Relaxed structures from a DFT study of interstitial H at the Σ9 (221)[1-10] symmetric tilt grain boundary in fluorite CoSi2

They can include metastable forms and reference structures, such as a clean host or a free molecule. Learned potentials proposed many of the starting structures, and made any amorphous part.

A slab (Co84HSi168), relaxed in r2SCAN with the first 42 atoms held:
253
Lattice="11.276 0 0 0 11.276 0 0 0 37.57" pbc="T T F"
Si 0.838 6.887 16.794
Si 4.597 6.887 16.794
Si 8.356 6.887 16.794
Si 2.748 1.218 16.913
Si 6.507 1.218 16.913
Si 10.266 1.218 16.913
Co 0.875 2.453 17.428
Co 4.633 2.453 17.428
Co 8.392 2.453 17.428
Si 2.754 3.601 17.701
Si 6.513 3.601 17.701
Si 10.271 3.601 17.701
Si 0.875 9.292 17.97
Si 4.634 9.292 17.97
Si 8.392 9.292 17.97
Co 2.731 10.625 18.199
Co 6.49 10.625 18.199
Co 10.249 10.625 18.199
Si 0.838 0.519 18.541
Si 4.596 0.519 18.541
Si 8.355 0.519 18.541
Si 1.045 6.157 19.025
Si 4.804 6.157 19.025
Si 8.562 6.157 19.025
Co 2.91 4.987 19.367
Co 6.669 4.987 19.367
Co 10.427 4.987 19.367
Si 1.008 3.654 19.596
Si 4.766 3.654 19.596
Si 8.525 3.654 19.596
Si 2.888 9.239 19.865
Si 6.646 9.239 19.865
Si 10.405 9.239 19.865
Co 1.008 8.091 20.138
Co 4.767 8.091 20.138
Co 8.525 8.091 20.138
Si 2.893 6.856 20.653
Si 6.652 6.856 20.653
Si 10.41 6.856 20.653
Si 1.044 1.249 20.772
Si 4.803 1.249 20.772
Si 8.562 1.249 20.772
H 0.309 7.852 6.339
Si 2.737 5.045 6.512
Si 6.516 5.034 6.506
Si 10.271 5.069 6.505
Co 4.634 6.335 6.805
Co 8.384 6.341 6.833
Co 0.91 6.436 6.806
Si 2.816 7.531 7.325
Si 6.506 7.518 7.309
Si 10.23 7.53 7.283
Si 0.868 1.94 7.375
Si 4.625 1.938 7.377
Si 8.399 1.945 7.373
Co 2.743 3.161 7.698
Co 6.507 3.151 7.698
Co 10.277 3.18 7.699
Si 4.629 4.43 8.103
Si 8.386 4.431 8.105
Si 0.876 4.454 8.095
Si 2.754 10.056 8.15
Si 6.508 10.058 8.165
Si 10.256 10.053 8.152
Co 0.867 11.252 8.515
Co 4.627 11.262 8.533
Co 8.388 11.265 8.531
Si 2.746 1.259 8.993
Si 6.507 1.259 8.996
Si 10.268 1.268 8.987
Si 0.874 6.905 9.04
Si 4.638 6.904 9.019
Si 8.366 6.902 9.039
Co 10.272 8.139 9.45
Co 2.749 8.153 9.478
Co 6.503 8.158 9.484
Si 2.747 3.773 9.897
Si 6.505 3.774 9.897
Si 10.264 3.773 9.903
Si 0.868 9.409 9.89
Si 4.624 9.41 9.894
Si 8.391 9.404 9.889
Co 0.867 5.026 10.332
Co 4.625 5.03 10.333
Co 8.384 5.027 10.338
Si 0.864 0.62 10.733
Si 4.623 0.622 10.746
Si 8.382 0.621 10.744
Si 2.745 6.267 10.8
Si 6.504 6.265 10.802
Si 10.263 6.266 10.797
Co 2.741 1.878 11.201
Co 6.502 1.88 11.203
Co 10.262 1.875 11.201
Si 0.862 3.137 11.655
Si 4.62 3.136 11.655
Si 8.382 3.133 11.656
Si 2.74 8.769 11.695
Si 6.5 8.769 11.699
Si 10.26 8.764 11.677
Co 0.86 10.024 12.097
Co 4.62 10.025 12.104
Co 8.383 10.023 12.099
Si 2.738 11.274 12.52
Si 6.502 11.274 12.516
Si 10.26 11.273 12.519
Si 0.861 5.639 12.555
Si 4.618 5.64 12.557
Si 8.379 5.641 12.559
Co 2.738 6.887 13.022
Co 6.497 6.886 13.024
Co 10.258 6.889 13.019
Si 2.738 2.518 13.412
Si 6.497 2.519 13.414
Si 10.256 2.518 13.411
Si 0.857 8.158 13.44
Si 4.615 8.154 13.44
Si 8.378 8.155 13.437
Co 0.856 3.771 13.888
Co 4.615 3.771 13.888
Co 8.375 3.771 13.888
Si 0.859 10.636 14.309
Si 4.618 10.637 14.315
Si 8.377 10.635 14.312
Si 2.733 5.017 14.364
Si 6.493 5.017 14.366
Si 10.252 5.019 14.363
Co 2.739 0.626 14.718
Co 6.497 0.625 14.717
Co 10.255 0.626 14.718
Si 0.858 1.859 15.167
Si 4.617 1.859 15.168
Si 8.376 1.859 15.168
Si 2.726 7.503 15.213
Si 6.485 7.503 15.214
Si 10.245 7.503 15.211
Co 0.852 8.763 15.686
Co 4.61 8.762 15.686
Co 8.369 8.762 15.684
Si 2.732 10.015 16.049
Si 6.492 10.015 16.049
Si 10.25 10.015 16.048
Si 0.854 4.34 16.061
Si 4.613 4.34 16.061
Si 8.372 4.34 16.061
Co 2.722 5.629 16.668
Co 6.481 5.629 16.668
Co 10.239 5.629 16.666
Co 2.922 11.267 20.9
Co 6.68 11.267 20.899
Co 10.438 11.266 20.9
Si 2.91 4.378 21.517
Si 6.668 4.377 21.517
Si 10.427 4.378 21.517
Si 1.031 9.977 21.507
Si 4.79 9.977 21.507
Si 8.549 9.977 21.507
Co 1.033 3.125 21.88
Co 4.792 3.124 21.88
Co 8.55 3.124 21.88
Si 2.918 1.865 22.352
Si 6.677 1.865 22.352
Si 10.435 1.865 22.352
Si 1.027 7.499 22.399
Si 4.786 7.499 22.399
Si 8.544 7.499 22.399
Co 2.907 6.265 22.849
Co 6.666 6.265 22.849
Co 10.425 6.265 22.849
Si 4.788 4.999 23.25
Si 2.914 10.655 23.202
Si 6.673 10.655 23.202
Si 10.431 10.655 23.202
Si 1.03 4.999 23.25
Si 8.547 4.999 23.25
Co 1.036 9.409 23.681
Co 4.794 9.409 23.68
Co 8.553 9.409 23.681
Si 1.038 2.517 24.127
Si 4.796 2.517 24.127
Si 8.555 2.517 24.127
Si 2.915 8.157 24.156
Si 6.673 8.157 24.156
Si 10.432 8.157 24.156
Co 2.917 1.248 24.541
Co 6.676 1.248 24.541
Co 10.435 1.248 24.541
Si 1.038 0.003 25.013
Si 4.797 0.003 25.013
Si 8.556 0.003 25.013
Si 2.917 5.639 25.049
Si 6.676 5.639 25.049
Si 10.435 5.639 25.049
Co 1.039 4.39 25.461
Co 4.798 4.39 25.461
Co 8.556 4.39 25.461
Si 2.919 3.131 25.868
Si 6.678 3.131 25.868
Si 10.436 3.131 25.869
Si 1.04 8.774 25.914
Si 4.798 8.774 25.914
Si 8.557 8.774 25.914
Co 2.92 7.518 26.368
Co 6.679 7.518 26.368
Co 10.437 7.518 26.368
Si 2.922 0.625 26.764
Si 6.68 0.625 26.764
Si 10.439 0.625 26.764
Si 1.041 6.258 26.825
Si 4.8 6.257 26.825
Si 8.559 6.257 26.825
Co 1.044 10.668 27.237
Co 4.802 10.668 27.237
Co 8.561 10.668 27.237
Si 1.044 3.76 27.669
Si 4.803 3.76 27.669
Si 8.562 3.76 27.669
Si 2.924 9.415 27.672
Si 6.682 9.415 27.672
Si 10.441 9.415 27.672
Co 2.925 2.509 28.079
Co 6.684 2.509 28.078
Co 10.442 2.509 28.079
Si 1.046 1.27 28.559
Si 4.805 1.27 28.559
Si 8.563 1.27 28.559
Si 2.923 6.888 28.573
Si 6.682 6.888 28.573
Si 10.441 6.888 28.573
Co 1.044 5.609 29.039
Co 4.803 5.609 29.039
Co 8.561 5.609 29.039
Si 2.924 4.406 29.41
Si 6.683 4.406 29.41
Si 10.441 4.406 29.41
Si 1.045 10.063 29.468
Si 4.803 10.063 29.468
Si 8.562 10.063 29.468
Co 2.924 8.787 29.865
Co 6.683 8.787 29.865
Co 10.441 8.787 29.864
Si 1.046 7.569 30.192
Si 4.804 7.569 30.192
Si 8.563 7.569 30.192
Si 2.925 1.876 30.25
Si 6.684 1.877 30.25
Si 10.443 1.876 30.25
Co 1.046 0.689 30.763
Co 4.804 0.689 30.763
Co 8.563 0.689 30.763
Si 2.925 10.662 31.075
Si 6.684 10.662 31.075
Si 10.443 10.662 31.075

A slab (Co84HSi168), relaxed in r2SCAN with the first 42 atoms held:
253
Lattice="11.276 0 0 0 11.276 0 0 0 37.57" pbc="T T F"
Si 0.838 6.887 16.794
Si 4.597 6.887 16.794
Si 8.356 6.887 16.794
Si 2.748 1.218 16.913
Si 6.507 1.218 16.913
Si 10.266 1.218 16.913
Co 0.875 2.453 17.428
Co 4.633 2.453 17.428
Co 8.392 2.453 17.428
Si 2.754 3.601 17.701
Si 6.513 3.601 17.701
Si 10.271 3.601 17.701
Si 0.875 9.292 17.97
Si 4.634 9.292 17.97
Si 8.392 9.292 17.97
Co 2.731 10.625 18.199
Co 6.49 10.625 18.199
Co 10.249 10.625 18.199
Si 0.838 0.519 18.541
Si 4.596 0.519 18.541
Si 8.355 0.519 18.541
Si 1.045 6.157 19.025
Si 4.804 6.157 19.025
Si 8.562 6.157 19.025
Co 2.91 4.987 19.367
Co 6.669 4.987 19.367
Co 10.427 4.987 19.367
Si 1.008 3.654 19.596
Si 4.766 3.654 19.596
Si 8.525 3.654 19.596
Si 2.888 9.239 19.865
Si 6.646 9.239 19.865
Si 10.405 9.239 19.865
Co 1.008 8.091 20.138
Co 4.767 8.091 20.138
Co 8.525 8.091 20.138
Si 2.893 6.856 20.653
Si 6.652 6.856 20.653
Si 10.41 6.856 20.653
Si 1.044 1.249 20.772
Si 4.803 1.249 20.772
Si 8.562 1.249 20.772
Si 2.749 5.003 6.484
Si 6.514 5.005 6.482
Si 10.264 5.007 6.484
Co 0.868 6.312 6.794
Co 4.628 6.306 6.801
Co 8.387 6.32 6.799
H 7.784 10.446 7.176
Si 2.748 7.484 7.316
Si 6.499 7.489 7.312
Si 10.271 7.504 7.307
Si 0.874 1.93 7.375
Si 4.625 1.925 7.38
Si 8.397 1.959 7.369
Co 2.749 3.138 7.702
Co 6.512 3.13 7.695
Co 10.268 3.14 7.703
Si 0.87 4.419 8.097
Si 4.631 4.413 8.099
Si 8.388 4.426 8.101
Si 2.749 10.05 8.172
Si 6.457 10.029 8.172
Si 10.313 10.031 8.173
Co 8.39 11.21 8.434
Co 0.871 11.248 8.528
Co 4.63 11.239 8.532
Si 2.751 1.248 9.002
Si 6.507 1.24 8.993
Si 10.25 1.235 8.985
Si 0.863 6.9 8.999
Si 4.631 6.901 9.005
Si 8.387 6.906 9
Co 2.744 8.139 9.475
Co 6.508 8.164 9.469
Co 10.262 8.151 9.479
Si 2.747 3.774 9.894
Si 6.506 3.772 9.888
Si 10.258 3.773 9.894
Si 0.871 9.393 9.905
Si 4.605 9.386 9.922
Si 8.384 9.395 9.9
Co 0.863 5.029 10.327
Co 4.628 5.027 10.328
Co 8.38 5.034 10.329
Si 0.864 0.617 10.743
Si 4.624 0.617 10.746
Si 8.383 0.609 10.712
Si 2.745 6.257 10.8
Si 6.501 6.27 10.797
Si 10.26 6.263 10.8
Co 2.743 1.878 11.203
Co 6.511 1.869 11.188
Co 10.252 1.869 11.189
Si 0.857 3.131 11.649
Si 4.628 3.131 11.65
Si 8.38 3.139 11.651
Si 2.741 8.764 11.696
Si 6.497 8.768 11.69
Si 10.258 8.767 11.693
Co 0.862 10.025 12.107
Co 4.619 10.026 12.113
Co 8.378 10.029 12.093
Si 2.74 -0.001 12.521
Si 6.5 -0.001 12.523
Si 10.258 11.274 12.519
Si 0.859 5.638 12.551
Si 4.621 5.639 12.55
Si 8.377 5.639 12.551
Co 2.738 6.884 13.022
Co 6.498 6.888 13.022
Co 10.256 6.887 13.023
Si 2.738 2.519 13.411
Si 6.499 2.515 13.401
Si 10.254 2.515 13.402
Si 0.857 8.152 13.441
Si 4.615 8.152 13.441
Si 8.375 8.157 13.435
Co 0.855 3.769 13.883
Co 4.618 3.77 13.883
Co 8.374 3.771 13.885
Si 0.859 10.637 14.316
Si 4.618 10.637 14.319
Si 8.376 10.637 14.309
Si 2.734 5.014 14.361
Si 6.494 5.017 14.362
Si 10.251 5.016 14.363
Co 2.738 0.627 14.719
Co 6.497 0.627 14.719
Co 10.255 0.626 14.717
Si 0.857 1.86 15.166
Si 4.618 1.861 15.167
Si 8.376 1.86 15.166
Si 2.727 7.502 15.213
Si 6.486 7.502 15.213
Si 10.244 7.502 15.213
Co 0.852 8.762 15.686
Co 4.61 8.762 15.687
Co 8.369 8.763 15.684
Si 2.733 10.015 16.049
Si 6.492 10.015 16.049
Si 10.25 10.015 16.048
Si 0.854 4.339 16.058
Si 4.614 4.339 16.058
Si 8.372 4.339 16.059
Co 2.722 5.628 16.665
Co 6.481 5.629 16.666
Co 10.239 5.629 16.667
Co 2.921 11.267 20.898
Co 6.68 11.267 20.899
Co 10.439 11.267 20.899
Si 2.91 4.377 21.517
Si 6.668 4.378 21.517
Si 10.427 4.378 21.517
Si 1.031 9.977 21.507
Si 4.79 9.977 21.507
Si 8.549 9.977 21.507
Co 1.033 3.124 21.88
Co 4.792 3.124 21.88
Co 8.55 3.124 21.88
Si 2.918 1.865 22.352
Si 6.677 1.865 22.352
Si 10.435 1.865 22.353
Si 1.027 7.499 22.399
Si 4.786 7.499 22.399
Si 8.544 7.499 22.4
Co 2.907 6.265 22.849
Co 6.666 6.265 22.849
Co 10.425 6.265 22.849
Si 2.914 10.654 23.202
Si 6.673 10.654 23.202
Si 10.431 10.654 23.202
Si 1.03 4.999 23.251
Si 4.788 4.999 23.251
Si 8.547 4.999 23.251
Co 1.036 9.409 23.681
Co 4.794 9.409 23.681
Co 8.553 9.409 23.681
Si 1.038 2.516 24.127
Si 4.797 2.516 24.127
Si 8.555 2.516 24.127
Si 2.915 8.157 24.157
Si 6.673 8.157 24.157
Si 10.432 8.157 24.157
Co 2.917 1.248 24.541
Co 6.676 1.248 24.541
Co 10.435 1.248 24.541
Si 1.038 0.002 25.014
Si 4.797 0.002 25.014
Si 8.556 0.002 25.014
Si 2.917 5.639 25.049
Si 6.676 5.639 25.049
Si 10.435 5.638 25.049
Co 1.039 4.39 25.462
Co 4.798 4.39 25.462
Co 8.556 4.39 25.462
Si 2.919 3.131 25.869
Si 6.678 3.131 25.869
Si 10.436 3.131 25.869
Si 1.04 8.774 25.915
Si 4.798 8.774 25.915
Si 8.557 8.774 25.915
Co 2.92 7.517 26.369
Co 6.679 7.517 26.369
Co 10.437 7.517 26.369
Si 2.922 0.625 26.764
Si 6.68 0.624 26.764
Si 10.439 0.624 26.764
Si 1.041 6.257 26.826
Si 4.8 6.257 26.826
Si 8.559 6.257 26.827
Co 1.044 10.668 27.238
Co 4.803 10.668 27.238
Co 8.561 10.668 27.238
Si 1.044 3.759 27.669
Si 4.803 3.759 27.669
Si 8.562 3.759 27.669
Si 2.924 9.414 27.674
Si 6.682 9.414 27.674
Si 10.441 9.414 27.674
Co 2.925 2.508 28.08
Co 6.684 2.508 28.08
Co 10.443 2.508 28.08
Si 1.046 1.269 28.56
Si 4.805 1.269 28.56
Si 8.564 1.269 28.56
Si 2.923 6.887 28.573
Si 6.682 6.887 28.573
Si 10.441 6.887 28.573
Co 1.044 5.608 29.041
Co 4.803 5.608 29.041
Co 8.561 5.608 29.041
Si 2.924 4.406 29.411
Si 6.683 4.406 29.411
Si 10.441 4.406 29.411
Si 1.045 10.061 29.469
Si 4.804 10.061 29.469
Si 8.562 10.061 29.469
Co 2.924 8.785 29.866
Co 6.683 8.785 29.866
Co 10.442 8.785 29.866
Si 1.046 7.568 30.194
Si 4.804 7.568 30.194
Si 8.563 7.568 30.194
Si 2.925 1.875 30.251
Si 6.684 1.875 30.251
Si 10.443 1.875 30.251
Co 1.046 0.688 30.764
Co 4.804 0.688 30.764
Co 8.563 0.688 30.764
Si 2.925 10.66 31.076
Si 6.684 10.66 31.077
Si 10.443 10.66 31.076

A slab (Co84HSi168), relaxed in r2SCAN with the first 42 atoms held:
253
Lattice="11.276 0 0 0 11.276 0 0 0 37.57" pbc="T T F"
Si 0.838 6.887 16.794
Si 4.597 6.887 16.794
Si 8.356 6.887 16.794
Si 2.748 1.218 16.913
Si 6.507 1.218 16.913
Si 10.266 1.218 16.913
Co 0.875 2.453 17.428
Co 4.633 2.453 17.428
Co 8.392 2.453 17.428
Si 2.754 3.601 17.701
Si 6.513 3.601 17.701
Si 10.271 3.601 17.701
Si 0.875 9.292 17.97
Si 4.634 9.292 17.97
Si 8.392 9.292 17.97
Co 2.731 10.625 18.199
Co 6.49 10.625 18.199
Co 10.249 10.625 18.199
Si 0.838 0.519 18.541
Si 4.596 0.519 18.541
Si 8.355 0.519 18.541
Si 1.045 6.157 19.025
Si 4.804 6.157 19.025
Si 8.562 6.157 19.025
Co 2.91 4.987 19.367
Co 6.669 4.987 19.367
Co 10.427 4.987 19.367
Si 1.008 3.654 19.596
Si 4.766 3.654 19.596
Si 8.525 3.654 19.596
Si 2.888 9.239 19.865
Si 6.646 9.239 19.865
Si 10.405 9.239 19.865
Co 1.008 8.091 20.138
Co 4.767 8.091 20.138
Co 8.525 8.091 20.138
Si 2.893 6.856 20.653
Si 6.652 6.856 20.653
Si 10.41 6.856 20.653
Si 1.044 1.249 20.772
Si 4.803 1.249 20.772
Si 8.562 1.249 20.772
Si 2.747 5.024 6.491
Si 6.506 5.024 6.491
Si 10.265 5.024 6.491
Co 0.867 6.328 6.803
Co 4.626 6.328 6.803
Co 8.385 6.328 6.803
Si 2.747 7.515 7.316
Si 6.506 7.515 7.316
Si 10.264 7.515 7.316
Si 0.867 1.932 7.373
Si 4.626 1.932 7.373
Si 8.384 1.932 7.373
Co 6.504 3.15 7.701
Co 10.263 3.15 7.701
Co 2.746 3.15 7.701
Si 0.866 4.426 8.098
Si 4.625 4.426 8.098
Si 8.384 4.426 8.098
Si 2.746 10.045 8.155
Si 6.504 10.045 8.155
Si 10.263 10.045 8.155
Co 0.866 11.248 8.526
Co 4.624 11.248 8.526
Co 8.383 11.248 8.526
Si 2.745 1.251 8.993
Si 6.504 1.251 8.993
Si 10.263 1.251 8.993
Si 0.868 6.909 9.007
Si 4.627 6.909 9.007
Si 8.386 6.909 9.007
Co 2.747 8.148 9.487
Co 6.506 8.148 9.487
Co 10.265 8.148 9.487
Si 2.745 3.778 9.894
Si 6.504 3.778 9.894
Si 10.262 3.778 9.894
Si 0.867 9.399 9.897
Si 4.625 9.399 9.897
Si 8.384 9.399 9.897
Co 0.865 5.032 10.329
Co 4.624 5.032 10.329
Co 8.383 5.032 10.329
Si 0.863 0.62 10.74
Si 4.622 0.62 10.74
Si 8.381 0.62 10.74
Si 2.743 6.264 10.802
Si 6.502 6.264 10.802
Si 10.261 6.264 10.802
Co 2.741 1.88 11.198
Co 6.5 1.88 11.198
Co 10.259 1.88 11.198
Si 0.861 3.138 11.652
Si 4.62 3.138 11.652
Si 8.378 3.138 11.652
Si 2.74 8.77 11.697
Si 6.499 8.77 11.697
Si 10.258 8.77 11.697
Co 0.861 10.029 12.105
Co 4.62 10.029 12.105
Co 8.379 10.029 12.105
Si 2.74 0.002 12.517
Si 6.499 0.002 12.517
Si 10.258 0.002 12.517
Si 0.86 5.641 12.553
Si 4.619 5.641 12.553
Si 8.377 5.641 12.553
Co 2.738 6.887 13.025
Co 6.497 6.887 13.025
Co 10.256 6.887 13.025
Si 2.738 2.519 13.41
Si 6.496 2.519 13.41
Si 10.255 2.519 13.41
Si 0.857 8.155 13.439
Si 4.616 8.155 13.439
Si 8.374 8.155 13.439
Co 0.856 3.772 13.886
Co 4.615 3.772 13.886
Co 8.374 3.772 13.886
Si 0.859 10.638 14.316
Si 4.618 10.638 14.316
Si 8.376 10.638 14.316
Si 2.734 5.017 14.365
Si 6.492 5.017 14.365
Si 10.251 5.017 14.365
Co 2.738 0.627 14.717
Co 6.497 0.627 14.717
Co 10.255 0.627 14.717
Si 0.858 1.861 15.167
Si 4.617 1.861 15.167
Si 8.375 1.861 15.167
Si 2.726 7.503 15.214
Si 6.485 7.503 15.214
Si 10.244 7.503 15.214
Co 0.851 8.763 15.686
Co 4.61 8.763 15.686
Co 8.369 8.763 15.686
Si 2.732 10.016 16.049
Si 6.491 10.016 16.049
Si 10.25 10.016 16.049
Si 0.854 4.34 16.06
Si 4.613 4.34 16.06
Si 8.372 4.34 16.06
Co 2.722 5.629 16.668
Co 6.481 5.629 16.668
Co 10.239 5.629 16.668
Co 2.921 11.267 20.896
Co 6.68 11.267 20.898
Co 10.439 11.267 20.897
Si 2.909 4.378 21.517
Si 6.668 4.379 21.518
Si 10.426 4.378 21.518
Si 1.031 9.977 21.506
Si 4.79 9.977 21.506
Si 8.549 9.977 21.507
Co 1.032 3.125 21.879
Co 4.792 3.125 21.879
Co 8.549 3.125 21.88
Si 2.918 1.866 22.349
Si 6.677 1.865 22.35
Si 10.435 1.866 22.351
Si 1.027 7.498 22.4
Si 4.785 7.498 22.4
Si 8.544 7.5 22.4
Co 2.907 6.263 22.849
Co 6.666 6.265 22.85
Co 10.424 6.265 22.85
Si 2.914 10.654 23.199
Si 6.672 10.654 23.201
Si 10.431 10.656 23.202
Si 1.028 4.999 23.252
Si 4.788 4.999 23.25
Si 8.547 5 23.252
Co 1.036 9.409 23.679
Co 4.793 9.409 23.679
Co 8.553 9.41 23.681
Si 1.036 2.519 24.128
Si 4.797 2.517 24.126
Si 8.556 2.518 24.13
Si 2.915 8.155 24.158
Si 6.674 8.157 24.16
Si 10.432 8.157 24.16
Co 2.917 1.249 24.535
Co 6.677 1.249 24.538
Co 10.435 1.252 24.538
Si 1.037 0.004 25.009
Si 4.797 0.003 25.011
Si 8.556 0.003 25.017
Si 2.916 5.638 25.05
Si 6.678 5.642 25.052
Si 10.434 5.642 25.053
Co 1.035 4.39 25.465
Co 4.799 4.391 25.46
Co 8.558 4.391 25.465
Si 2.919 3.133 25.861
Si 6.678 3.131 25.869
Si 10.435 3.127 25.884
Si 1.041 8.771 25.912
Si 4.798 8.771 25.911
Si 8.558 8.778 25.916
Co 2.921 7.513 26.37
Co 6.679 7.52 26.374
Co 10.438 7.521 26.373
Si 2.924 0.622 26.756
Si 6.682 0.625 26.759
Si 10.439 0.628 26.757
Si 1.04 6.255 26.833
Si 4.801 6.255 26.831
Si 8.561 6.26 26.83
Co 1.043 10.667 27.231
Co 4.804 10.665 27.232
Co 8.563 10.673 27.241
Si 1.037 3.755 27.674
Si 4.806 3.759 27.67
Si 8.563 3.762 27.672
Si 2.924 9.41 27.671
Si 6.685 9.412 27.683
Si 10.441 9.414 27.682
Co 2.925 2.509 28.061
Co 6.689 2.508 28.077
Co 10.431 2.498 28.104
Si 1.05 1.269 28.551
Si 4.803 1.27 28.552
Si 8.554 1.258 28.586
Si 2.925 6.881 28.577
Si 6.683 6.887 28.578
Si 10.445 6.9 28.581
Co 1.042 5.606 29.049
Co 4.804 5.603 29.047
Co 8.568 5.614 29.045
Si 2.924 4.392 29.423
Si 6.692 4.401 29.418
Si 10.438 4.405 29.418
Si 1.071 10.048 29.439
Si 4.795 10.057 29.453
Si 8.561 10.052 29.451
Co 2.931 8.777 29.867
Co 6.688 8.783 29.885
Co 10.441 8.81 29.89
Si 2.921 1.875 30.237
Si 6.692 1.857 30.233
Si 1.043 7.569 30.205
Si 4.809 7.561 30.206
Si 8.568 7.568 30.198
Si 10.438 1.835 30.259
Co 1.048 0.664 30.742
Co 8.524 0.627 30.843
Co 4.803 0.685 30.758
Si 6.632 10.649 31.07
Si 2.932 10.661 31.077
Si 10.47 10.671 31.105
H 9.188 11.088 32.09
